Relaxed structures from a DFT study of a neutral C atom on Si's site in H-covered Si(001)-2×1

They can include metastable forms and reference structures, such as a clean host or a free molecule. Learned potentials proposed many of the starting structures, and made any amorphous part.

A slab (CH48Si223), relaxed in r2SCAN+rVV10 with the first 64 atoms held:
272
Lattice="15.3748 0 0 0 15.3748 0 0 0 32.5" pbc="T T F"
H 1.133 1.922 6
H 2.711 1.922 6
H 4.977 1.922 6
H 6.554 1.922 6
H 8.82 1.922 6
H 10.398 1.922 6
H 12.664 1.922 6
H 14.242 1.922 6
H 1.133 5.766 6
H 2.711 5.766 6
H 4.977 5.766 6
H 6.554 5.766 6
H 8.82 5.766 6
H 10.398 5.766 6
H 12.664 5.766 6
H 14.242 5.766 6
H 1.133 9.609 6
H 2.711 9.609 6
H 4.977 9.609 6
H 6.554 9.609 6
H 8.82 9.609 6
H 10.398 9.609 6
H 12.664 9.609 6
H 14.242 9.609 6
H 1.133 13.453 6
H 2.711 13.453 6
H 4.977 13.453 6
H 6.554 13.453 6
H 8.82 13.453 6
H 10.398 13.453 6
H 12.664 13.453 6
H 14.242 13.453 6
Si 0 1.922 6.968
Si 3.844 1.922 6.968
Si 7.687 1.922 6.968
Si 11.531 1.922 6.968
Si 0 5.766 6.968
Si 3.844 5.766 6.968
Si 7.687 5.766 6.968
Si 11.531 5.766 6.968
Si 0 9.609 6.968
Si 3.844 9.609 6.968
Si 7.687 9.609 6.968
Si 11.531 9.609 6.968
Si 0 13.453 6.968
Si 3.844 13.453 6.968
Si 7.687 13.453 6.968
Si 11.531 13.453 6.968
Si 0 0 8.327
Si 3.844 0 8.327
Si 7.687 0 8.327
Si 11.531 0 8.327
Si 0 3.844 8.327
Si 3.844 3.844 8.327
Si 7.687 3.844 8.327
Si 11.531 3.844 8.327
Si 0 7.687 8.327
Si 3.844 7.687 8.327
Si 7.687 7.687 8.327
Si 11.531 7.687 8.327
Si 0 11.531 8.327
Si 3.844 11.531 8.327
Si 7.687 11.531 8.327
Si 11.531 11.531 8.327
Si 1.926 0.008 9.686
Si 5.765 0.002 9.685
Si 9.61 0.002 9.678
Si 13.449 0.007 9.692
Si 1.924 3.845 9.681
Si 5.766 3.845 9.685
Si 9.609 3.845 9.678
Si 13.451 3.845 9.687
Si 1.924 7.686 9.681
Si 5.766 7.686 9.685
Si 9.609 7.686 9.678
Si 13.451 7.686 9.687
Si 1.926 11.523 9.686
Si 5.764 11.529 9.685
Si 9.61 11.529 9.678
Si 13.449 11.524 9.692
Si 1.934 1.935 11.05
Si 5.765 1.925 11.045
Si 9.609 1.925 11.033
Si 1.926 5.766 11.037
Si 5.768 5.766 11.046
Si 9.607 5.766 11.033
Si 13.448 5.766 11.048
Si 1.934 9.597 11.05
Si 5.766 9.606 11.045
Si 9.609 9.606 11.033
Si 1.922 13.453 11.03
Si 5.765 13.453 11.041
Si 9.61 13.453 11.028
Si 13.452 13.453 11.042
Si 13.441 1.933 11.06
Si 13.441 9.598 11.06
Si 0.006 1.927 12.397
Si 3.857 1.946 12.423
Si 7.695 1.922 12.391
Si 11.505 1.944 12.422
Si 0.007 5.765 12.391
Si 3.844 5.766 12.402
Si 7.696 5.765 12.398
Si 11.517 5.766 12.401
Si 0.006 9.603 12.397
Si 3.857 9.585 12.424
Si 7.694 9.609 12.391
Si 11.504 9.587 12.422
Si 0.007 13.453 12.391
Si 3.837 13.453 12.39
Si 7.695 13.453 12.388
Si 11.523 13.453 12.391
Si 0.01 0.001 13.747
Si 3.835 0.002 13.747
Si 7.7 -0.001 13.743
Si 11.517 0.002 13.748
Si 0.01 11.529 13.746
Si 3.835 11.529 13.747
Si 7.7 11.532 13.743
Si 11.517 11.53 13.748
Si 0.009 3.849 13.752
Si 7.698 3.839 13.751
Si 3.87 3.878 13.798
Si 11.486 3.876 13.795
Si 0.009 7.681 13.752
Si 3.87 7.653 13.798
Si 7.699 7.691 13.751
Si 11.486 7.656 13.795
Si 1.922 0.002 15.124
Si 5.768 0 15.075
Si 9.608 0 15.125
Si 13.451 0.002 15.079
Si 1.927 3.849 15.127
Si 13.445 3.85 15.084
Si 1.927 7.682 15.128
Si 13.446 7.681 15.084
Si 1.922 11.529 15.124
Si 5.768 11.531 15.075
Si 9.608 11.531 15.125
Si 13.451 11.529 15.079
Si 5.822 3.895 15.152
Si 9.555 3.888 15.193
Si 5.822 7.636 15.152
Si 9.555 7.643 15.193
Si 5.773 1.925 16.415
Si 13.449 1.925 16.425
Si 13.402 5.766 16.432
Si 5.773 9.607 16.415
Si 13.449 9.606 16.425
Si 5.765 13.453 16.417
Si 13.451 13.453 16.422
Si 1.923 1.925 16.489
Si 9.605 1.924 16.486
Si 1.96 5.766 16.489
Si 1.923 9.607 16.489
Si 9.605 9.607 16.485
Si 1.92 13.453 16.485
Si 9.608 13.453 16.488
Si 6.043 5.766 16.624
Si 9.333 5.766 16.671
Si 3.884 1.929 17.804
Si 11.562 1.929 17.813
Si 15.34 1.924 17.81
Si 7.654 2.016 17.8
Si 3.964 5.765 17.804
C 7.659 5.766 17.802
Si 11.468 5.766 17.814
Si 15.335 5.766 17.804
Si 7.654 9.515 17.8
Si 3.884 9.602 17.804
Si 11.562 9.602 17.813
Si 15.34 9.607 17.81
Si 3.877 13.453 17.805
Si 7.65 13.453 17.803
Si 11.565 13.453 17.811
Si 15.339 13.453 17.807
Si 7.653 4.124 18.959
Si 7.653 7.408 18.958
Si 7.638 0.044 19.145
Si 7.638 11.487 19.145
Si 3.894 0.004 19.155
Si 11.581 0.003 19.164
Si 15.325 0 19.163
Si 15.325 3.85 19.162
Si 3.892 3.854 19.158
Si 11.581 3.853 19.171
Si 3.891 7.677 19.158
Si 11.581 7.678 19.171
Si 15.325 7.682 19.162
Si 3.894 11.527 19.155
Si 11.581 11.528 19.164
Si 15.325 11.531 19.163
Si 9.565 3.901 20.342
Si 9.565 7.63 20.342
Si 1.924 0.002 20.412
Si 9.601 0.005 20.403
Si 1.921 3.851 20.412
Si 1.921 7.68 20.412
Si 1.924 11.529 20.412
Si 9.601 11.526 20.403
Si 5.816 3.907 20.526
Si 5.816 7.624 20.526
Si 5.773 0.008 20.598
Si 13.455 0 20.62
Si 13.458 3.85 20.62
Si 13.458 7.681 20.62
Si 5.773 11.524 20.597
Si 13.455 11.531 20.62
Si 1.917 1.928 21.725
Si 9.563 1.96 21.67
Si 1.921 5.766 21.74
Si 9.616 5.766 21.732
Si 1.917 9.603 21.725
Si 9.563 9.571 21.67
Si 1.929 13.453 21.73
Si 9.602 13.453 21.722
Si 5.794 1.964 21.936
Si 5.794 9.567 21.936
Si 13.454 1.927 22.006
Si 5.763 5.766 21.992
Si 13.459 5.766 22.023
Si 13.453 9.605 22.006
Si 5.775 13.453 21.985
Si 13.462 13.453 22.018
Si 0.117 1.925 23.239
Si 3.755 1.947 23.184
Si 7.791 1.935 23.208
Si 11.386 1.947 23.175
Si 0.12 5.766 23.25
Si 3.737 5.766 23.23
Si 7.796 5.766 23.222
Si 11.418 5.766 23.24
Si 0.116 9.606 23.239
Si 3.755 9.584 23.184
Si 7.791 9.596 23.207
Si 11.386 9.584 23.175
Si 0.131 13.453 23.245
Si 3.75 13.453 23.215
Si 7.795 13.453 23.223
Si 11.413 13.453 23.225
Si 0.757 0.007 24.449
Si 3.168 0.018 24.417
Si 8.393 0.011 24.425
Si 10.795 0.022 24.408
Si 3.141 3.84 24.443
Si 8.397 3.846 24.443
Si 10.801 3.841 24.444
Si 3.141 7.691 24.443
Si 8.397 7.685 24.443
Si 10.801 7.691 24.444
Si 0.757 11.524 24.449
Si 3.168 11.513 24.417
Si 8.392 11.52 24.425
Si 10.794 11.51 24.408
Si 0.735 3.841 24.461
Si 0.735 7.69 24.461
H 3.714 0.032 25.806
H 7.862 0.026 25.821
H 11.343 0.067 25.796
H 3.69 3.825 25.831
H 7.854 3.837 25.834
H 11.346 3.811 25.833
H 3.69 7.706 25.831
H 7.854 7.694 25.834
H 11.346 7.721 25.834
H 3.714 11.499 25.806
H 7.862 11.504 25.82
H 11.343 11.464 25.796
H 0.247 0.009 25.852
H 0.208 3.836 25.858
H 0.208 7.695 25.858
H 0.248 11.521 25.853

A slab (CH48Si223), relaxed in r2SCAN+rVV10 with the first 64 atoms held:
272
Lattice="15.3748 0 0 0 15.3748 0 0 0 32.5" pbc="T T F"
H 1.133 1.922 6
H 2.711 1.922 6
H 4.977 1.922 6
H 6.554 1.922 6
H 8.82 1.922 6
H 10.398 1.922 6
H 12.664 1.922 6
H 14.242 1.922 6
H 1.133 5.766 6
H 2.711 5.766 6
H 4.977 5.766 6
H 6.554 5.766 6
H 8.82 5.766 6
H 10.398 5.766 6
H 12.664 5.766 6
H 14.242 5.766 6
H 1.133 9.609 6
H 2.711 9.609 6
H 4.977 9.609 6
H 6.554 9.609 6
H 8.82 9.609 6
H 10.398 9.609 6
H 12.664 9.609 6
H 14.242 9.609 6
H 1.133 13.453 6
H 2.711 13.453 6
H 4.977 13.453 6
H 6.554 13.453 6
H 8.82 13.453 6
H 10.398 13.453 6
H 12.664 13.453 6
H 14.242 13.453 6
Si 0 1.922 6.968
Si 3.844 1.922 6.968
Si 7.687 1.922 6.968
Si 11.531 1.922 6.968
Si 0 5.766 6.968
Si 3.844 5.766 6.968
Si 7.687 5.766 6.968
Si 11.531 5.766 6.968
Si 0 9.609 6.968
Si 3.844 9.609 6.968
Si 7.687 9.609 6.968
Si 11.531 9.609 6.968
Si 0 13.453 6.968
Si 3.844 13.453 6.968
Si 7.687 13.453 6.968
Si 11.531 13.453 6.968
Si 0 0 8.327
Si 3.844 0 8.327
Si 7.687 0 8.327
Si 11.531 0 8.327
Si 0 3.844 8.327
Si 3.844 3.844 8.327
Si 7.687 3.844 8.327
Si 11.531 3.844 8.327
Si 0 7.687 8.327
Si 3.844 7.687 8.327
Si 7.687 7.687 8.327
Si 11.531 7.687 8.327
Si 0 11.531 8.327
Si 3.844 11.531 8.327
Si 7.687 11.531 8.327
Si 11.531 11.531 8.327
Si 1.922 0 9.675
Si 5.768 0 9.683
Si 9.607 0 9.676
Si 13.453 0 9.682
Si 1.922 3.844 9.674
Si 13.453 3.843 9.68
Si 5.784 3.874 9.708
Si 9.591 3.874 9.702
Si 1.922 7.687 9.672
Si 5.763 7.687 9.682
Si 9.612 7.687 9.675
Si 13.453 7.687 9.678
Si 1.922 11.531 9.674
Si 5.784 11.501 9.708
Si 9.591 11.5 9.702
Si 13.453 11.532 9.68
Si 1.924 1.923 11.025
Si 5.769 1.931 11.034
Si 9.606 1.931 11.021
Si 13.451 1.923 11.037
Si 1.924 5.767 11.022
Si 13.452 5.766 11.033
Si 1.924 9.608 11.022
Si 13.452 9.609 11.033
Si 5.769 13.444 11.034
Si 9.606 13.444 11.021
Si 1.924 13.452 11.025
Si 13.451 13.452 11.037
Si 5.81 5.814 11.094
Si 9.564 5.814 11.083
Si 5.81 9.561 11.094
Si 9.564 9.56 11.083
Si 0.008 1.922 12.383
Si 3.84 1.925 12.382
Si 11.52 1.925 12.382
Si 7.695 1.968 12.381
Si 0.008 5.765 12.378
Si 3.842 5.772 12.375
Si 11.52 5.771 12.374
Si 0.007 9.609 12.378
Si 3.842 9.603 12.375
Si 11.52 9.604 12.374
Si 3.84 13.45 12.382
Si 7.695 13.407 12.381
Si 11.52 13.45 12.382
Si 0.007 13.452 12.383
Si 7.694 6.036 12.563
Si 7.694 9.338 12.563
Si 0.011 0 13.736
Si 3.835 0 13.733
Si 7.699 0 13.723
Si 11.517 0 13.733
Si 0.011 3.845 13.735
Si 3.84 3.85 13.733
Si 7.698 3.936 13.731
Si 11.512 3.85 13.733
Si 0.012 7.687 13.73
Si 3.931 7.688 13.726
C 7.695 7.687 13.717
Si 11.429 7.688 13.722
Si 7.698 11.439 13.731
Si 0.011 11.529 13.735
Si 3.84 11.525 13.733
Si 11.512 11.525 13.733
Si 6.047 7.687 14.862
Si 9.33 7.687 14.897
Si 13.408 7.687 15.049
Si 1.924 0 15.11
Si 5.771 0 15.059
Si 9.603 0 15.106
Si 13.451 0 15.063
Si 1.927 3.846 15.107
Si 5.775 3.846 15.064
Si 9.599 3.846 15.11
Si 13.448 3.846 15.06
Si 1.969 7.687 15.094
Si 1.927 11.529 15.107
Si 5.775 11.529 15.064
Si 9.598 11.529 15.11
Si 13.448 11.528 15.06
Si 5.824 5.815 16.33
Si 5.823 9.559 16.33
Si 5.772 1.921 16.404
Si 13.451 1.924 16.406
Si 9.548 5.817 16.391
Si 13.445 5.773 16.398
Si 9.547 9.558 16.391
Si 13.445 9.601 16.398
Si 5.772 13.454 16.404
Si 13.45 13.451 16.406
Si 1.925 1.924 16.472
Si 9.603 1.922 16.47
Si 1.93 5.774 16.463
Si 1.93 9.601 16.463
Si 1.925 13.451 16.472
Si 9.603 13.453 16.47
Si 3.917 5.801 17.737
Si 11.523 5.801 17.735
Si 3.917 9.574 17.737
Si 11.523 9.573 17.735
Si 3.885 1.923 17.789
Si 7.653 1.921 17.799
Si 11.559 1.924 17.788
Si 15.341 1.924 17.791
Si 7.651 5.764 17.787
Si 15.34 5.774 17.781
Si 7.651 9.611 17.787
Si 15.34 9.601 17.782
Si 3.885 13.451 17.789
Si 7.652 13.454 17.799
Si 11.559 13.451 17.789
Si 15.341 13.451 17.791
Si 3.898 0 19.147
Si 11.576 0 19.145
Si 15.326 0 19.145
Si 7.637 3.846 19.149
Si 3.918 3.87 19.111
Si 11.554 3.87 19.109
Si 15.327 3.852 19.138
Si 3.904 7.687 19.137
Si 7.637 7.687 19.144
Si 11.568 7.687 19.134
Si 15.326 7.687 19.146
Si 3.917 11.505 19.111
Si 7.637 11.529 19.149
Si 11.554 11.504 19.109
Si 15.327 11.523 19.138
Si 7.638 0 19.155
Si 1.926 0 20.396
Si 9.61 0 20.407
Si 9.608 3.849 20.4
Si 1.939 3.86 20.373
Si 1.929 7.687 20.392
Si 9.605 7.687 20.403
Si 1.938 11.514 20.373
Si 9.608 11.526 20.4
Si 5.765 0 20.608
Si 13.449 0 20.594
Si 5.765 3.849 20.6
Si 13.437 3.86 20.571
Si 5.768 7.687 20.603
Si 13.445 7.687 20.589
Si 5.765 11.526 20.6
Si 13.436 11.514 20.571
Si 1.933 1.935 21.698
Si 9.611 1.926 21.721
Si 1.928 5.767 21.713
Si 9.608 5.767 21.725
Si 1.928 9.607 21.713
Si 9.608 9.608 21.725
Si 1.933 13.44 21.698
Si 9.611 13.449 21.721
Si 5.765 1.926 21.997
Si 13.444 1.934 21.972
Si 5.766 5.767 22.001
Si 13.447 5.767 21.986
Si 5.766 9.608 22.001
Si 13.447 9.607 21.986
Si 5.765 13.449 21.997
Si 13.444 13.441 21.972
Si 0.112 1.935 23.188
Si 3.727 1.926 23.218
Si 7.802 1.926 23.223
Si 11.421 1.926 23.22
Si 0.112 5.766 23.207
Si 3.729 5.766 23.224
Si 7.801 5.766 23.23
Si 11.419 5.767 23.224
Si 0.112 9.609 23.207
Si 3.729 9.609 23.224
Si 7.801 9.609 23.229
Si 11.419 9.608 23.224
Si 0.112 13.44 23.188
Si 3.727 13.449 23.218
Si 7.802 13.449 23.223
Si 11.421 13.449 23.22
Si 0.704 0 24.399
Si 3.109 0 24.426
Si 8.411 0 24.438
Si 10.818 0 24.436
Si 0.713 3.844 24.429
Si 3.117 3.844 24.441
Si 8.409 3.844 24.448
Si 10.815 3.845 24.444
Si 0.712 7.687 24.43
Si 3.117 7.687 24.442
Si 8.409 7.687 24.449
Si 10.815 7.687 24.446
Si 0.713 11.531 24.429
Si 3.117 11.531 24.441
Si 8.409 11.531 24.448
Si 10.815 11.53 24.444
H 0.154 0 25.788
H 3.63 0 25.825
H 7.876 0 25.832
H 11.354 0 25.829
H 0.165 3.838 25.818
H 3.65 3.842 25.836
H 7.873 3.842 25.841
H 11.355 3.844 25.836
H 0.167 7.687 25.82
H 3.649 7.688 25.837
H 7.873 7.687 25.843
H 11.355 7.687 25.838
H 0.165 11.536 25.818
H 3.65 11.533 25.836
H 7.872 11.533 25.841
H 11.355 11.531 25.836
